Relaxed structures from a DFT study of these cases:
- a layer of atomic O on the Si-terminated C54-TiSi2(111) surface; axes a < b < c, 10.3 O atoms/nm²
- subsurface interstitial O under the Si-terminated C54-TiSi2(111) surface; axes a < b < c
- inward diffusion of O at the Si-terminated C54-TiSi2(111) surface; axes a < b < c
- outward diffusion of O at the Si-terminated C54-TiSi2(111) surface; axes a < b < c
- the transition state for diffusion of O into the Si-terminated C54-TiSi2(111) surface; axes a < b < c

They can include metastable forms, forms that only their symmetry keeps from distorting, and reference structures, such as a clean host or a free molecule. Many lattices were held, and may come from another functional. Learned potentials proposed many of the starting structures, and made any amorphous part.

A slab (7 O, 36 Si and 18 Ti atoms), relaxed in rev-vdW-DF2 with the first 15 atoms held:
61
Lattice="7.6399 0 0 -3.5942 8.9087 0 0 0 24.4" pbc="T T F"
Si 1.923 2.756 5.5
Si -1.822 5.725 5.5
Si 2.073 8.695 5.5
Si 4.988 2.775 6.434
Si 1.243 5.744 6.434
Si -2.502 8.714 6.434
Ti 3.425 0.784 6.756
Ti -0.319 3.754 6.756
Ti 3.576 6.724 6.756
Ti 6.49 0.804 7.689
Ti 2.746 3.773 7.689
Ti -0.999 6.743 7.689
Si 1.183 1.783 8.011
Si 5.079 4.752 8.011
Si 1.334 7.722 8.011
Si 4.277 1.827 8.932
Si 0.527 4.793 8.92
Si 4.39 7.784 8.918
Si -1.096 2.86 9.217
Si 2.798 5.826 9.201
Si -0.928 8.844 9.165
Si -1.764 5.73 10.137
Si 1.944 2.85 10.15
Si 2.083 8.819 10.163
Ti 0.381 0.883 10.547
Ti 4.274 3.814 10.509
Ti 0.543 6.793 10.506
Si -1.79 7.803 11.349
Ti 3.456 0.901 11.443
Ti -0.283 3.864 11.427
Ti 3.53 6.843 11.404
Si 2.048 4.799 11.711
Si 5.812 1.868 11.808
Si 5.144 4.929 12.646
Si 1.216 1.965 12.751
Si 1.364 7.855 12.757
Si 7.197 0.012 13.039
Si 3.556 2.914 12.985
Si -0.125 5.839 13.012
O -1.399 8.112 12.993
Si 2.834 5.942 13.756
Si -1.004 3.053 13.908
Ti -2.477 6.918 14.241
Si 2.834 0.179 14.265
Ti 5.116 1.066 14.328
Ti 1.347 3.985 14.337
Ti 4.256 4.055 15.09
Ti 0.579 6.893 15.249
Si 2.968 8.04 15.347
Si -0.993 4.982 15.465
Ti 0.758 1.517 15.579
O 2.294 2.841 15.813
Si 2.605 5.689 16.144
O -3.091 7.953 16.154
Si 3.462 1.623 16.304
Si -1.379 7.943 16.525
Si 5.824 2.332 16.645
O 5.79 4.04 16.666
O 2.222 0.683 17.005
O -0.347 1.826 17.118
O 4.471 1.993 17.593

A slab (7 O, 36 Si and 18 Ti atoms), relaxed in rev-vdW-DF2 with the first 15 atoms held:
61
Lattice="7.6399 0 0 -3.5942 8.9087 0 0 0 24.4" pbc="T T F"
Si 1.923 2.756 5.5
Si -1.822 5.725 5.5
Si 2.073 8.695 5.5
Si 4.988 2.775 6.434
Si 1.243 5.744 6.434
Si -2.502 8.714 6.434
Ti 3.425 0.784 6.756
Ti -0.319 3.754 6.756
Ti 3.576 6.724 6.756
Ti 6.49 0.804 7.689
Ti 2.746 3.773 7.689
Ti -0.999 6.743 7.689
Si 1.183 1.783 8.011
Si 5.079 4.752 8.011
Si 1.334 7.722 8.011
Si 4.284 1.828 8.924
Si 0.519 4.794 8.923
Si 4.395 7.781 8.927
Si -1.09 2.857 9.218
Si 2.792 5.826 9.201
Si -0.928 8.846 9.159
Si 1.941 2.85 10.147
Si -1.778 5.752 10.155
Si 2.088 8.819 10.159
Ti 4.277 3.808 10.504
Ti 0.537 6.797 10.514
Ti 0.397 0.87 10.573
Ti 3.474 0.943 11.403
Ti -0.28 3.855 11.429
Ti 3.528 6.836 11.403
Si -1.755 7.82 11.408
Si 2.041 4.796 11.698
Si 5.821 1.869 11.808
Si 5.141 4.906 12.644
Si 1.245 1.927 12.785
Si 1.315 7.854 12.762
Si 3.56 2.919 12.983
Si -0.135 5.813 13.03
Si 3.568 8.903 13.023
O -1.497 7.999 13.103
Si 2.797 5.93 13.727
Si -0.992 3.032 13.919
Si 2.81 0.186 14.243
Ti 5.107 1.057 14.325
Ti -2.524 6.812 14.314
Ti 1.353 3.971 14.359
Ti 4.265 4.045 15.093
Ti 0.566 6.882 15.258
Si 2.957 8.067 15.345
Si -0.985 4.954 15.493
Ti 0.78 1.519 15.628
O 2.308 2.839 15.836
Si 2.651 5.726 16.111
O -3.094 8.03 16.145
Si 3.478 1.613 16.311
Si -1.37 7.969 16.514
Si 5.836 2.305 16.659
O 5.788 4.009 16.682
O 2.238 0.693 17.038
O -0.336 1.818 17.152
O 4.486 1.963 17.605

A slab (7 O, 36 Si and 18 Ti atoms), relaxed in rev-vdW-DF2 with the first 15 atoms held:
61
Lattice="7.6399 0 0 -3.5942 8.9087 0 0 0 24.4" pbc="T T F"
Si 1.923 2.756 5.5
Si -1.822 5.725 5.5
Si 2.073 8.695 5.5
Si 4.988 2.775 6.434
Si 1.243 5.744 6.434
Si -2.502 8.714 6.434
Ti 3.425 0.784 6.756
Ti -0.319 3.754 6.756
Ti 3.576 6.724 6.756
Ti 6.49 0.804 7.689
Ti 2.746 3.773 7.689
Ti -0.999 6.743 7.689
Si 1.183 1.783 8.011
Si 5.079 4.752 8.011
Si 1.334 7.722 8.011
Si 4.262 1.815 8.937
Si 0.522 4.793 8.92
Si 4.406 7.783 8.93
Si -1.106 2.862 9.206
Si 2.799 5.847 9.207
Si -0.955 8.794 9.217
Si 1.944 2.871 10.105
Si -1.801 5.825 10.135
Si 2.105 8.797 10.169
Ti 4.274 3.833 10.503
Ti 0.533 6.79 10.501
Ti 0.403 0.854 10.56
Ti 3.463 0.879 11.433
Ti -0.324 3.902 11.399
Ti 3.593 6.857 11.442
Si 5.805 1.865 11.741
Si 2.044 4.816 11.711
Si -1.688 7.776 11.712
Si 1.271 2.143 12.5
Si 5.106 4.886 12.662
Si 1.444 7.784 12.686
Si -0.235 5.918 12.95
Si 3.578 2.881 12.984
Si 7.289 0.024 13.07
Si -1.011 2.943 13.841
Si 2.817 5.924 13.817
Si -0.734 8.74 13.793
O 1.173 0.195 14.303
Ti 5.113 0.955 14.288
Ti 1.267 3.961 14.275
Ti -2.484 6.866 14.268
Ti 4.12 4.033 15.123
Ti 0.476 6.86 15.198
Si -1.074 4.862 15.383
Si 2.904 7.905 15.426
Ti 0.6 1.601 15.678
O 2.263 2.725 15.716
Si 3.393 1.444 16.146
Si 2.381 5.565 16.2
O 4.443 7.587 16.309
Si 5.698 2.232 16.595
O 5.652 3.948 16.6
Si -1.538 7.731 16.672
O 2.085 0.543 16.781
O -0.445 1.9 17.182
O 4.334 1.83 17.496

A slab (7 O, 36 Si and 18 Ti atoms), relaxed in rev-vdW-DF2 with the first 15 atoms held:
61
Lattice="7.6399 0 0 -3.5942 8.9087 0 0 0 24.4" pbc="T T F"
Si 1.923 2.756 5.5
Si -1.822 5.725 5.5
Si 2.073 8.695 5.5
Si 4.988 2.775 6.434
Si 1.243 5.744 6.434
Si -2.502 8.714 6.434
Ti 3.425 0.784 6.756
Ti -0.319 3.754 6.756
Ti 3.576 6.724 6.756
Ti 6.49 0.804 7.689
Ti 2.746 3.773 7.689
Ti -0.999 6.743 7.689
Si 1.183 1.783 8.011
Si 5.079 4.752 8.011
Si 1.334 7.722 8.011
Si 4.27 1.835 8.943
Si 0.523 4.79 8.928
Si 4.41 7.793 8.922
Si -1.097 2.853 9.229
Si 2.795 5.843 9.208
Si -0.929 8.832 9.173
Si -1.76 5.781 10.064
Si 1.924 2.839 10.157
Si 2.084 8.833 10.153
Ti 4.271 3.83 10.513
Ti 0.544 6.801 10.503
Ti 0.393 0.831 10.602
Ti -0.312 3.883 11.441
Ti 3.551 6.891 11.433
Ti 3.43 0.878 11.468
Si -1.637 7.795 11.511
Si 2.085 4.794 11.693
Si 5.787 1.861 11.798
Si 5.235 4.792 12.708
O -2.367 6.633 12.657
Si 1.339 7.899 12.726
Si 1.236 1.909 12.776
Si 3.491 2.94 12.966
Si 0.083 5.806 12.983
Si 7.204 0.075 13.136
Si 2.727 5.948 13.789
Si -0.98 2.991 13.929
Si -0.859 8.884 13.915
Ti 5.047 1.062 14.261
Ti 1.339 3.927 14.399
Ti -2.568 6.903 14.601
Ti 4.251 4.121 15.076
Ti 0.483 6.922 15.166
Si 2.758 8.088 15.367
Si -0.998 4.933 15.468
Ti 0.682 1.39 15.623
O 2.206 2.689 15.796
O -3.291 8.182 16.146
Si 3.414 1.478 16.189
Si 2.551 5.721 16.164
Si 5.746 2.259 16.579
O 5.737 3.97 16.638
O 2.208 0.535 16.917
O -0.411 1.811 17.106
Si -1.856 7.818 17.221
O 4.392 1.891 17.505

A slab (7 O, 36 Si and 18 Ti atoms), relaxed in rev-vdW-DF2 with the first 15 atoms held:
61
Lattice="7.6399 0 0 -3.5942 8.9087 0 0 0 24.4" pbc="T T F"
Si 1.923 2.756 5.5
Si -1.822 5.725 5.5
Si 2.073 8.695 5.5
Si 4.988 2.775 6.434
Si 1.243 5.744 6.434
Si -2.502 8.714 6.434
Ti 3.425 0.784 6.756
Ti -0.319 3.754 6.756
Ti 3.576 6.724 6.756
Ti 6.49 0.804 7.689
Ti 2.746 3.773 7.689
Ti -0.999 6.743 7.689
Si 1.183 1.783 8.011
Si 5.079 4.752 8.011
Si 1.334 7.722 8.011
Si 4.269 1.829 8.924
Si 0.521 4.798 8.919
Si 4.412 7.773 8.926
Si -1.098 2.872 9.2
Si 2.804 5.833 9.19
Si -0.952 8.805 9.204
Si 1.946 2.834 10.136
Si 2.093 8.817 10.134
Si -1.812 5.822 10.182
Ti 0.384 0.86 10.525
Ti 4.282 3.797 10.515
Ti 0.544 6.812 10.482
Ti 3.458 0.903 11.425
Ti -0.33 3.876 11.429
Ti 3.587 6.882 11.388
Si 5.794 1.833 11.73
Si 2.003 4.792 11.655
Si -1.652 7.851 11.742
Si 1.262 1.915 12.676
Si 1.421 7.847 12.686
Si 5.311 4.51 12.905
Si -0.231 5.995 12.895
Si 3.506 2.908 12.974
Si 7.286 0.028 13.063
O 4.272 5.904 13.086
Si 2.623 5.933 13.756
Si 2.758 0.044 13.853
Si -0.852 2.777 13.883
Ti 5.089 0.983 14.229
Ti 1.313 3.936 14.317
Ti -2.401 7.073 14.388
Ti 0.458 6.929 15.155
Ti 4.029 3.797 15.286
Si -1.062 4.885 15.264
Si 2.852 7.975 15.267
Ti 0.752 1.289 15.499
O 2.265 2.629 15.705
Si 3.473 1.329 16.143
Si 2.517 5.655 16.129
O -3.179 8.085 16.063
Si 5.856 2.169 16.487
O 5.778 3.915 16.477
O 2.264 0.475 16.927
O -0.319 1.751 17.05
Si -1.732 7.711 17.095
O 4.446 1.925 17.402

A slab (7 O, 36 Si and 18 Ti atoms), relaxed in rev-vdW-DF2 with the first 15 atoms held:
61
Lattice="7.6399 0 0 -3.5942 8.9087 0 0 0 24.4" pbc="T T F"
Si 1.923 2.756 5.5
Si -1.822 5.725 5.5
Si 2.073 8.695 5.5
Si 4.988 2.775 6.434
Si 1.243 5.744 6.434
Si -2.502 8.714 6.434
Ti 3.425 0.784 6.756
Ti -0.319 3.754 6.756
Ti 3.576 6.724 6.756
Ti 6.49 0.804 7.689
Ti 2.746 3.773 7.689
Ti -0.999 6.743 7.689
Si 1.183 1.783 8.011
Si 5.079 4.752 8.011
Si 1.334 7.722 8.011
Si 4.262 1.824 8.932
Si 0.503 4.789 8.917
Si 4.423 7.774 8.934
Si -1.105 2.86 9.224
Si 2.771 5.822 9.154
Si -0.94 8.797 9.229
Si 1.928 2.865 10.133
Si -1.81 5.878 10.158
Si 2.087 8.84 10.165
Ti 4.263 3.847 10.484
Ti 0.58 6.791 10.498
Ti 0.415 0.842 10.617
Ti 3.524 6.77 11.347
Ti 3.459 0.949 11.449
Ti -0.323 3.904 11.423
Si 1.995 4.819 11.704
Si 5.825 1.844 11.775
Si -1.474 7.802 11.784
O -3.2 8.205 12.355
Si 5.105 4.919 12.636
Si 1.299 2.136 12.683
Si 1.352 7.858 12.757
Si 3.587 2.969 12.961
Si -0.251 5.954 12.965
Si 7.319 0.498 13.394
Si 2.806 5.973 13.793
Si -1.071 3.131 13.895
Si 2.79 0.026 13.969
Ti -2.508 6.973 14.152
Ti 5.066 1.084 14.272
Ti 1.276 4.064 14.309
Ti 4.187 4.067 15.095
Ti 0.531 6.913 15.213
Si 2.981 7.99 15.343
Ti 0.69 1.613 15.495
Si -1.047 5.018 15.459
O 2.288 2.864 15.724
Si 3.4 1.584 16.173
Si 2.47 5.654 16.192
O -3.104 7.717 16.216
Si -1.438 7.907 16.498
Si 5.726 2.375 16.601
O 5.714 4.081 16.668
O 2.121 0.675 16.845
O -0.432 1.861 17.019
O 4.372 1.962 17.507

A slab (7 O, 36 Si and 18 Ti atoms), relaxed in rev-vdW-DF2 with the first 15 atoms held:
61
Lattice="7.6399 0 0 -3.5942 8.9087 0 0 0 24.4" pbc="T T F"
Si 1.923 2.756 5.5
Si -1.822 5.725 5.5
Si 2.073 8.695 5.5
Si 4.988 2.775 6.434
Si 1.243 5.744 6.434
Si -2.502 8.714 6.434
Ti 3.425 0.784 6.756
Ti -0.319 3.754 6.756
Ti 3.576 6.724 6.756
Ti 6.49 0.804 7.689
Ti 2.746 3.773 7.689
Ti -0.999 6.743 7.689
Si 1.183 1.783 8.011
Si 5.079 4.752 8.011
Si 1.334 7.722 8.011
Si 4.258 1.823 8.945
Si 0.504 4.796 8.922
Si 4.421 7.765 8.922
Si 2.775 5.819 9.15
Si -1.11 2.871 9.218
Si -0.951 8.775 9.269
Si 1.957 2.858 10.126
Si 2.065 8.842 10.126
Si -1.811 5.891 10.166
Ti 4.284 3.859 10.508
Ti 0.57 6.788 10.539
Ti 0.398 0.877 10.559
Ti 3.542 6.753 11.326
Ti -0.309 3.899 11.424
Ti 3.477 0.89 11.485
Si 2.011 4.796 11.694
Si 5.83 1.843 11.751
Si -1.527 7.728 11.946
O -3.24 8.335 12.138
Si 1.358 2.133 12.677
Si 5.159 4.925 12.688
Si 1.342 7.807 12.805
Si 3.632 2.953 12.96
Si -0.192 5.851 13.07
Si 7.334 0.539 13.287
Si 2.911 5.892 13.71
Si -0.99 3.094 13.922
Si -0.856 8.842 14.072
Ti 5.049 1.067 14.211
Ti 1.395 3.998 14.381
Ti -2.419 6.767 14.672
Ti 4.354 3.995 15.099
Ti 0.647 6.827 15.228
Si 2.894 8.069 15.154
Ti 0.756 1.424 15.447
Si -0.855 4.861 15.616
O 2.334 2.786 15.781
Si 2.849 5.793 16.099
Si 3.436 1.527 16.208
Si 5.807 2.212 16.614
O -2.616 7.235 16.634
O 5.842 3.903 16.747
Si -1.089 7.796 16.768
O 2.229 0.57 16.916
O -0.368 1.622 16.982
O 4.463 1.813 17.522
